Relaxed structures: Pm-3n Nb3Sn(100) on Fm-3m SrO(100)

1 cell of Nb3Sn(100) on 2 of SrO(100), with [001] along [001]; the film is strained by −2.7% and −2.7% in the plane and +2.2% along its normal. The learned potential PET-MAD placed the film on the substrate, for up to three pairs of terminations. DFT then relaxed up to 6 Å on each side of the interface, with the rest of the substrate held and the rest of the film rigid, and the same atoms of each slab alone.

The interface (15 Nb, 14 O, 5 Sn and 14 Sr atoms), relaxed in r2SCAN+rVV10:
48
Lattice="3.6408 3.6408 0 -3.6408 3.6408 0 0 0 43.2" pbc="T T F"
Sr 0 0 6.647
Sr 0 3.641 6.647
O -1.822 5.457 6.718
O 1.819 5.457 6.718
O -0.001 0.001 9.198
Sr -1.82 1.822 9.197
Sr 1.821 1.822 9.197
O -0.001 3.642 9.198
Sr 0 0 11.779
O -1.82 1.82 11.779
O 1.82 1.82 11.779
Sr 0 3.641 11.779
O 0 0 14.353
Sr -1.82 1.82 14.353
Sr 1.82 1.82 14.353
O 0 3.641 14.353
Sr 0 0 16.927
O -1.82 1.82 16.927
O 1.82 1.82 16.927
Sr 0 3.641 16.927
Sr -1.817 1.82 19.483
O -3.637 3.641 19.502
O 0.003 3.641 19.524
Sr -1.817 5.461 19.471
O -1.814 1.82 21.826
Sr -3.634 3.642 22.144
Sr 0.007 3.64 22.132
O -1.813 5.461 22.4
Nb -1.807 5.461 24.432
Sn 0.02 3.646 25.682
Nb -0.837 0.861 25.776
Nb -2.764 2.788 25.774
Nb -1.8 5.466 27.099
Nb -0.865 2.759 28.417
Nb 0.907 4.531 28.417
Sn -3.619 3.645 28.466
Nb -1.798 5.465 29.794
Nb -0.873 0.9 31.14
Nb -2.724 2.751 31.139
Sn 0.023 3.645 31.139
Nb -1.799 5.465 32.493
Sn -3.618 3.643 33.742
Nb -0.878 2.745 33.866
Nb 0.922 4.544 33.873
Nb -1.804 5.466 35.252
Nb -0.838 0.855 36.329
Nb -2.771 2.788 36.333
Sn 0.017 3.644 36.612

The strained slab of Pm-3n Nb3Sn(100) alone (15 Nb and 5 Sn atoms), relaxed in r2SCAN+rVV10:
20
Lattice="3.6408 3.6408 0 -3.6408 3.6408 0 0 0 25.6" pbc="T T F"
Nb -1.794 5.461 6.745
Sn 0.029 3.643 7.875
Nb -0.834 0.866 8.046
Nb -2.748 2.78 8.044
Nb -1.79 5.464 9.261
Nb -0.859 2.756 10.637
Nb 0.918 4.532 10.638
Sn -3.611 3.644 10.71
Nb -1.791 5.463 12.041
Nb -0.864 0.899 13.369
Nb -2.715 2.749 13.368
Sn 0.032 3.644 13.368
Nb -1.791 5.465 14.722
Sn -3.61 3.642 15.971
Nb -0.869 2.744 16.095
Nb 0.93 4.543 16.102
Nb -1.796 5.465 17.481
Nb -0.829 0.854 18.558
Nb -2.763 2.787 18.562
Sn 0.026 3.643 18.841

The interface (15 Nb, 14 O, 5 Sn and 14 Sr atoms), relaxed in r2SCAN+rVV10:
48
Lattice="3.6408 3.6408 0 -3.6408 3.6408 0 0 0 44.8" pbc="T T F"
Sr 0 0 7.272
Sr 0 3.641 7.272
O -1.822 5.457 7.343
O 1.819 5.457 7.343
O -0.001 0.001 9.824
Sr -1.82 1.822 9.822
Sr 1.821 1.822 9.822
O -0.001 3.642 9.824
Sr 0 0 12.404
O -1.82 1.82 12.404
O 1.82 1.82 12.404
Sr 0 3.641 12.404
O 0 0 14.978
Sr -1.82 1.82 14.978
Sr 1.82 1.82 14.978
O 0 3.641 14.978
Sr 0 0 17.553
O -1.82 1.82 17.553
O 1.82 1.82 17.553
Sr 0 3.641 17.553
O 0.004 0.005 20.134
Sr 1.827 1.828 20.101
O -0.005 3.637 20.143
Sr 1.814 5.456 20.108
O -1.811 1.831 22.445
Sr 0.031 0.032 22.726
Sr -0.043 3.599 22.838
O 1.889 1.892 23.185
Nb 2.062 2.065 25.292
Sn 1.358 5.001 25.507
Nb 0.326 0.327 25.933
Nb -0.473 3.175 26.751
Sn 1.373 1.379 28.308
Nb 2.246 4.1 28.264
Nb 0.454 5.892 28.265
Nb -0.495 3.151 29.562
Nb 0.436 0.443 30.95
Nb 2.229 2.232 30.952
Sn 1.333 4.978 30.951
Nb -0.489 3.159 32.303
Sn 1.333 1.338 33.588
Nb 2.226 4.083 33.678
Nb 0.435 5.875 33.68
Nb -0.489 3.156 35.056
Nb 0.475 0.485 36.259
Nb 2.179 2.189 36.274
Sn 1.329 4.98 36.476
Nb -0.495 3.163 37.562

The strained slab of Pm-3n Nb3Sn(100) alone (15 Nb and 5 Sn atoms), relaxed in r2SCAN+rVV10:
20
Lattice="3.6408 3.6408 0 -3.6408 3.6408 0 0 0 25.6" pbc="T T F"
Sn 1.346 5.008 6.712
Nb 0.475 0.496 7.022
Nb 2.217 2.238 7.022
Nb -0.474 3.187 8.095
Nb 2.24 4.114 9.501
Nb 0.454 5.9 9.503
Sn 1.347 1.367 9.614
Nb -0.473 3.186 10.886
Nb 0.45 0.472 12.227
Nb 2.243 2.261 12.229
Sn 1.347 5.007 12.228
Nb -0.475 3.188 13.58
Sn 1.347 1.366 14.865
Nb 2.239 4.112 14.956
Nb 0.449 5.903 14.957
Nb -0.475 3.185 16.333
Nb 0.489 0.514 17.537
Nb 2.193 2.218 17.551
Sn 1.343 5.008 17.753
Nb -0.481 3.192 18.839
